Relaxed structures: Mo on CdSe(0001)

The contact is strained to fit the semiconductor's face, in one or more orientations, and the learned potential PET-MAD chose the terminations. DFT then relaxed each cell, with the semiconductor's middle held.

A periodic cell with two interfaces (Cd41Mo84Se49), relaxed in r2SCAN:
174
Lattice="-8.6923 0 0 2.1731 -11.2916 0 -0.586 2.842 39.4527" pbc="T T T"
Se -6.519 -8.782 1.332
Se -2.173 -8.782 1.332
Se -4.346 -5.019 1.332
Se 0 -5.019 1.332
Se -6.519 -1.255 1.332
Se -2.173 -1.255 1.332
Cd -4.346 -7.528 2.212
Cd 0 -7.528 2.212
Cd -6.519 -3.764 2.212
Cd -2.173 -3.764 2.212
Cd -8.692 0 2.212
Cd -4.346 0 2.212
Se -4.346 -7.528 4.877
Se 0 -7.528 4.877
Se -6.519 -3.764 4.877
Se -2.173 -3.764 4.877
Se -8.692 0 4.877
Se -4.346 0 4.877
Cd -6.519 -8.782 5.757
Cd -2.173 -8.782 5.757
Cd -4.346 -5.019 5.757
Cd 0 -5.019 5.757
Cd -6.519 -1.255 5.757
Cd -2.173 -1.255 5.757
Se -6.427 -8.888 8.413
Se -2.08 -8.798 8.405
Se -4.385 -5.066 8.389
Se -0.08 -5.056 8.43
Se -6.578 -1.281 8.451
Se -2.265 -1.316 8.456
Cd -4.296 -7.571 9.219
Cd 0.112 -7.579 9.23
Cd -6.574 -3.811 9.181
Cd -4.401 0.002 9.275
Cd -2.234 -3.814 9.352
Cd -0.076 -0.112 9.376
Se -3.468 -7.424 11.811
Se 0.877 -7.354 11.827
Se -6.396 -4.233 11.839
Se -0.19 -2.468 11.85
Se -5.045 0.453 11.891
Se -0.926 0.642 11.88
Se -2.942 -4.063 11.997
Mo -2.953 -9.008 13.741
Mo -7.318 -5.724 13.703
Mo -0.833 -4.172 13.736
Mo -7.2 -2.6 13.746
Mo -2.967 0.661 13.725
Mo 1.406 -8.979 13.772
Mo -5.168 -7.444 13.766
Mo -0.79 -7.384 13.782
Mo -2.932 -5.908 13.791
Mo -4.977 -4.176 13.845
Mo -0.809 -0.999 13.783
Mo -7.315 0.653 13.754
Mo -2.989 -2.486 13.948
Mo -5.133 -1.005 13.903
Mo -5.132 -9.04 15.914
Mo -0.78 -9.037 15.918
Mo -5.13 -5.828 15.943
Mo -2.962 -7.43 16.033
Mo 1.381 -7.379 16.023
Mo -0.775 -5.83 15.96
Mo -7.286 -4.161 15.969
Mo -0.747 -2.625 16.012
Mo -7.335 -0.922 15.969
Mo -2.938 -0.899 16.033
Mo -5.124 0.619 16.012
Mo -0.781 0.654 16.027
Mo -2.913 -4.168 16.059
Mo -5.129 -2.623 16.058
Mo -2.954 -9.029 18.204
Mo 1.393 -9.031 18.199
Mo -0.779 -7.411 18.244
Mo -7.296 -5.815 18.21
Mo -2.952 -5.808 18.216
Mo -5.125 -4.186 18.24
Mo -0.757 -4.174 18.235
Mo -7.295 -2.584 18.244
Mo -2.94 -2.581 18.244
Mo -5.134 -0.958 18.247
Mo -2.958 0.647 18.23
Mo -7.293 0.652 18.227
Mo -5.124 -7.417 18.251
Mo -0.768 -0.953 18.253
Mo -5.114 -9.036 20.464
Mo -0.775 -9.04 20.469
Mo -2.945 -7.406 20.477
Mo 1.399 -7.414 20.474
Mo -5.12 -5.816 20.464
Mo -0.774 -5.817 20.465
Mo -7.303 -4.184 20.506
Mo -2.938 -4.186 20.501
Mo -5.122 -2.594 20.48
Mo -0.782 -2.591 20.479
Mo -7.297 -0.962 20.513
Mo -2.947 -0.96 20.504
Mo -5.122 0.645 20.473
Mo -0.773 0.647 20.469
Mo 1.419 -9.074 22.715
Mo -2.959 -9.041 22.739
Mo -5.13 -7.402 22.689
Mo -0.761 -7.386 22.683
Mo -7.283 -5.825 22.697
Mo -2.951 -5.828 22.697
Mo -5.139 -4.151 22.729
Mo -7.309 -2.592 22.713
Mo -2.97 -2.602 22.715
Mo -7.283 0.65 22.696
Mo -2.927 0.666 22.685
Mo -0.761 -4.184 22.783
Mo -5.12 -0.959 22.779
Mo -0.775 -0.967 22.783
Mo 1.38 -7.432 24.84
Mo -0.798 -9.038 24.883
Mo -2.899 -7.409 24.873
Mo -5.078 -5.789 24.875
Mo -2.936 -4.197 24.947
Mo -5.126 -2.596 24.923
Mo -0.806 -2.586 24.917
Mo -5.096 0.644 24.89
Mo -0.759 0.668 24.915
Mo -5.127 -8.992 25.006
Mo -0.822 -5.826 24.955
Mo -7.275 -4.239 25.034
Mo -7.295 -0.978 24.995
Mo -2.95 -0.935 24.969
Se -4.464 -7.21 26.899
Se 0.854 -6.086 26.937
Se -7.933 -2.547 26.926
Se -3.456 -2.501 26.948
Se -6.707 0.601 26.923
Se -2.458 0.743 26.926
Cd -1.741 -7.883 27.446
Cd -5.494 -4.414 27.433
Cd -6.815 -8.836 27.454
Cd -1.526 -4.6 27.506
Cd -4.69 -0.387 28.424
Se -2.589 -8.464 30
Se -5.021 -4.74 30.044
Se -6.998 -8.504 30.093
Se -0.722 -4.648 30.095
Se -6.988 -0.939 30.14
Se -2.811 -0.942 30.305
Cd -7.214 -5.963 30.968
Cd -2.82 -5.992 31.023
Cd -0.513 -2.152 30.997
Cd -6.971 1.546 31.017
Cd -4.954 -2.316 31.116
Cd -2.659 1.581 31.056
Se -7.105 -5.94 33.696
Se -2.759 -5.94 33.696
Se -4.932 -2.177 33.696
Se -0.586 -2.177 33.696
Se -7.105 1.587 33.696
Se -2.759 1.587 33.696
Cd -2.759 -8.45 34.576
Cd 1.587 -8.45 34.576
Cd -4.932 -4.686 34.576
Cd -0.586 -4.686 34.576
Cd -7.105 -0.922 34.576
Cd -2.759 -0.922 34.576
Se -2.759 -8.45 37.241
Se 1.587 -8.45 37.241
Se -4.932 -4.686 37.241
Se -0.586 -4.686 37.241
Se -7.105 -0.922 37.241
Se -2.759 -0.922 37.241
Cd -7.105 -5.94 38.12
Cd -2.759 -5.94 38.12
Cd -4.932 -2.177 38.12
Cd -0.586 -2.177 38.12
Cd -7.105 1.587 38.12
Cd -2.759 1.587 38.12

A periodic cell with two interfaces (Cd27Mo54Se35), relaxed in r2SCAN:
116
Lattice="0 7.5277 0 -8.6923 0 0 4.0196 3.648 39.6022" pbc="T T T"
Se -4.346 2.509 1.332
Se 0 2.509 1.332
Se -6.519 6.273 1.332
Se -2.173 6.273 1.332
Cd -6.519 3.764 2.212
Cd -2.173 3.764 2.212
Cd -4.346 7.528 2.212
Cd 0 7.528 2.212
Se -6.519 3.764 4.877
Se -2.173 3.764 4.877
Se -4.346 7.528 4.877
Se 0 7.528 4.877
Cd -4.346 2.509 5.757
Cd 0 2.509 5.757
Cd -6.519 6.273 5.757
Cd -2.173 6.273 5.757
Se -4.324 2.5 8.434
Se 0.01 2.523 8.445
Se -6.593 6.313 8.416
Se -2.172 6.29 8.402
Cd -6.508 3.792 9.214
Cd -4.389 7.506 9.225
Cd -2.147 3.802 9.284
Cd -0.05 7.547 9.446
Se -0.055 5.579 11.832
Se -3.971 6.769 11.83
Se -5.996 4.027 11.884
Se -6.698 8.343 11.871
Se -1.174 8.541 11.858
Se -2.726 3.692 11.977
Mo -4.358 4.936 13.583
Mo 0.354 7.454 13.586
Mo -2.526 7.439 13.742
Mo -6.385 2.425 13.783
Mo 1.325 4.88 13.82
Mo -1.493 5.016 13.797
Mo -5.352 7.497 13.83
Mo -0.67 2.466 13.871
Mo -3.462 2.404 13.995
Mo -6.363 6.193 15.871
Mo -5.407 3.688 15.983
Mo -2.539 3.697 16.001
Mo 0.403 3.704 15.956
Mo -3.462 6.193 15.988
Mo -0.584 6.223 15.974
Mo -4.455 8.684 15.986
Mo -1.494 8.728 15.977
Mo 1.351 8.706 15.955
Mo -6.355 2.444 18.148
Mo 1.355 4.946 18.149
Mo -4.453 4.951 18.128
Mo -1.505 4.959 18.145
Mo -2.528 7.443 18.148
Mo 0.423 7.471 18.12
Mo -3.453 2.441 18.162
Mo -0.596 2.44 18.152
Mo -5.42 7.458 18.157
Mo -5.384 3.695 20.325
Mo -2.535 3.695 20.341
Mo 0.415 3.706 20.317
Mo -6.343 6.213 20.337
Mo -3.473 6.21 20.316
Mo -0.601 6.202 20.323
Mo -4.423 8.7 20.335
Mo -1.53 8.717 20.328
Mo 1.336 8.72 20.311
Mo -3.464 2.434 22.54
Mo -0.612 2.439 22.493
Mo -6.332 2.458 22.467
Mo -1.544 4.949 22.453
Mo 1.333 4.953 22.483
Mo -5.395 7.459 22.496
Mo 0.42 7.476 22.482
Mo -4.447 4.962 22.597
Mo -2.514 7.463 22.576
Mo 1.326 8.796 24.485
Mo -5.461 3.646 24.642
Mo 0.379 3.723 24.566
Mo -0.633 6.177 24.627
Mo -2.45 3.671 24.721
Mo -3.416 6.206 24.715
Mo -4.461 8.663 24.7
Mo -1.439 8.722 24.746
Mo 2.236 6.202 24.85
Se -4.027 2.828 26.533
Se 0.576 7.529 26.492
Se 1.747 4.295 26.622
Se -1.885 5.317 26.659
Se -4.864 7.02 26.664
Cd -0.692 2.783 27.278
Cd -2.304 8.017 27.575
Cd 2.835 5.454 28.709
Se -0.254 3.607 30.022
Se -2.423 7.467 30.239
Se -4.62 3.72 30.344
Se 1.902 7.372 30.326
Cd -0.285 6.094 31.132
Cd 1.88 9.984 31.149
Cd -2.354 9.975 31.163
Cd -4.523 6.267 31.288
Se -4.673 6.157 33.846
Se -0.326 6.157 33.846
Se -2.5 9.921 33.846
Se 1.847 9.921 33.846
Cd -4.673 3.648 34.725
Cd -0.326 3.648 34.725
Cd -2.5 7.412 34.725
Cd 1.847 7.412 34.725
Se -4.673 3.648 37.39
Se -0.326 3.648 37.39
Se -2.5 7.412 37.39
Se 1.847 7.412 37.39
Cd -4.673 6.157 38.27
Cd -0.326 6.157 38.27
Cd -2.5 9.921 38.27
Cd 1.847 9.921 38.27

A periodic cell with two interfaces (Cd42Mo80Se52), relaxed in r2SCAN:
174
Lattice="-8.6923 0 0 2.1731 -11.2916 0 -0.9346 3.4992 39.6524" pbc="T T T"
Se -6.519 -8.782 1.332
Se -2.173 -8.782 1.332
Se -4.346 -5.019 1.332
Se 0 -5.019 1.332
Se -6.519 -1.255 1.332
Se -2.173 -1.255 1.332
Cd -4.346 -7.528 2.212
Cd 0 -7.528 2.212
Cd -6.519 -3.764 2.212
Cd -2.173 -3.764 2.212
Cd -8.692 0 2.212
Cd -4.346 0 2.212
Se -4.346 -7.528 4.877
Se 0 -7.528 4.877
Se -6.519 -3.764 4.877
Se -2.173 -3.764 4.877
Se -8.692 0 4.877
Se -4.346 0 4.877
Cd -6.519 -8.782 5.757
Cd -2.173 -8.782 5.757
Cd -4.346 -5.019 5.757
Cd 0 -5.019 5.757
Cd -6.519 -1.255 5.757
Cd -2.173 -1.255 5.757
Se -2.156 -8.779 8.366
Se -6.573 -8.739 8.442
Se 0.051 -4.996 8.445
Se -2.152 -1.271 8.4
Se -6.491 -1.203 8.389
Se -4.306 -5.077 8.474
Cd -6.461 -3.719 9.229
Cd -8.684 0.029 9.225
Cd -4.303 0.033 9.235
Cd -2.133 -3.78 9.325
Cd -4.324 -7.617 9.399
Cd -0.019 -7.503 9.435
Se -1.408 -7.241 11.695
Se -4.253 -8.999 11.786
Se -6.589 -2.945 11.873
Se -1.958 -3.026 11.986
Se -4.191 -0.213 11.952
Se -0.045 -0.218 11.952
Se -6.761 -7.173 12.234
Se -4.24 -5.18 12.191
Mo -4.354 -2.418 13.438
Mo -6.485 -0.685 13.447
Mo -6.238 -9.5 13.53
Mo -2.302 -9.374 13.503
Mo 0.081 -2.425 13.508
Mo -4.394 -7.233 13.604
Mo -2.096 -5.019 13.601
Mo -6.425 -4.833 13.615
Mo -2.122 -0.498 13.607
Mo -0.026 -7.211 13.76
Mo -4.28 -4.905 15.042
Mo -2.125 -2.679 15.035
Mo -4.3 -9.511 15.116
Mo 0.049 -9.476 15.066
Mo -6.468 -7.214 15.117
Mo 0.056 -4.969 15.122
Mo -6.454 -2.676 15.103
Mo -8.634 -0.426 15.121
Mo -4.304 -0.399 15.076
Mo -2.185 -7.228 15.186
Mo -2.125 -9.454 16.718
Mo -6.489 -9.446 16.716
Mo -4.302 -7.188 16.714
Mo -6.481 -4.958 16.723
Mo -2.121 -4.942 16.713
Mo -4.281 -2.691 16.664
Mo 0.042 -2.695 16.684
Mo -6.469 -0.423 16.685
Mo -2.128 -0.405 16.703
Mo 0.031 -7.21 16.758
Mo 0.043 -9.467 18.24
Mo -6.483 -7.195 18.249
Mo -4.301 -4.929 18.216
Mo 0.042 -4.936 18.245
Mo -6.474 -2.684 18.232
Mo -2.128 -2.672 18.219
Mo -8.645 -0.43 18.236
Mo -4.302 -0.425 18.237
Mo -4.304 -9.464 18.254
Mo -2.132 -7.198 18.275
Mo -4.296 -2.679 19.846
Mo -6.477 -0.42 19.844
Mo -6.474 -9.466 19.871
Mo -2.134 -9.457 19.874
Mo -4.305 -7.21 19.876
Mo 0.048 -7.206 19.877
Mo -2.137 -4.955 19.857
Mo -6.467 -4.944 19.886
Mo 0.037 -2.687 19.869
Mo -2.135 -0.416 19.886
Mo -6.472 -7.17 21.423
Mo -2.126 -7.18 21.399
Mo -4.292 -4.917 21.387
Mo 0.047 -4.919 21.385
Mo -6.489 -2.687 21.385
Mo -2.119 -2.676 21.391
Mo -8.653 -0.444 21.394
Mo -4.317 -0.437 21.392
Mo -6.475 1.818 21.414
Mo -2.131 1.81 21.415
Mo -4.325 -7.193 23.018
Mo 0.075 -7.217 22.99
Mo -2.114 -4.981 22.968
Mo -4.31 -2.677 22.981
Mo -6.506 -0.4 22.981
Mo -8.672 1.833 23.006
Mo -4.289 1.832 23.016
Mo -6.456 -4.927 23.06
Mo 0.042 -2.692 23.081
Mo -2.121 -0.424 23.072
Mo -2.095 -7.356 24.503
Mo 0.069 -5.079 24.469
Mo -2.215 -2.795 24.471
Mo -6.41 -2.592 24.467
Mo -8.627 -0.295 24.519
Mo -4.437 -0.341 24.524
Mo -4.21 -5.018 24.555
Mo -6.542 2.052 24.603
Mo -6.47 -7.363 24.685
Mo -2.017 2.106 24.674
Se -2.228 -0.669 25.806
Se -6.425 -4.713 25.903
Se -4.366 1.746 25.976
Se -4.176 -7.083 26.119
Se -0.232 -6.902 26.308
Se -8.532 1.67 26.299
Cd -0.108 -2.934 26.456
Se -5.702 -1.237 26.613
Se -2.913 -4.055 26.661
Cd -6.525 -7.154 27.847
Cd -8.231 -0.736 27.91
Cd -1.988 -6.091 28.217
Cd -4.262 -2.569 28.324
Cd -5.369 1.136 28.489
Se -0.98 -4.063 30.124
Se -3.229 -0.335 30.099
Se -3.019 -7.746 30.223
Se 1.262 -7.725 30.309
Se -5.296 -4.013 30.335
Se -7.53 -0.177 30.44
Cd -7.582 -5.212 31.237
Cd -1.075 -1.573 31.203
Cd -3.077 2.18 31.207
Cd -3.096 -5.175 31.287
Cd -5.342 -1.504 31.29
Cd -7.447 2.385 31.258
Se -7.454 -5.283 33.896
Se -3.108 -5.283 33.896
Se -5.281 -1.519 33.896
Se -0.935 -1.519 33.896
Se -7.454 2.245 33.896
Se -3.108 2.245 33.896
Cd -3.108 -7.792 34.776
Cd 1.238 -7.792 34.776
Cd -5.281 -4.028 34.776
Cd -0.935 -4.028 34.776
Cd -7.454 -0.265 34.776
Cd -3.108 -0.265 34.776
Se -3.108 -7.792 37.44
Se 1.238 -7.792 37.44
Se -5.281 -4.028 37.44
Se -0.935 -4.028 37.44
Se -7.454 -0.265 37.44
Se -3.108 -0.265 37.44
Cd -7.454 -5.283 38.32
Cd -3.108 -5.283 38.32
Cd -5.281 -1.519 38.32
Cd -0.935 -1.519 38.32
Cd -7.454 2.245 38.32
Cd -3.108 2.245 38.32
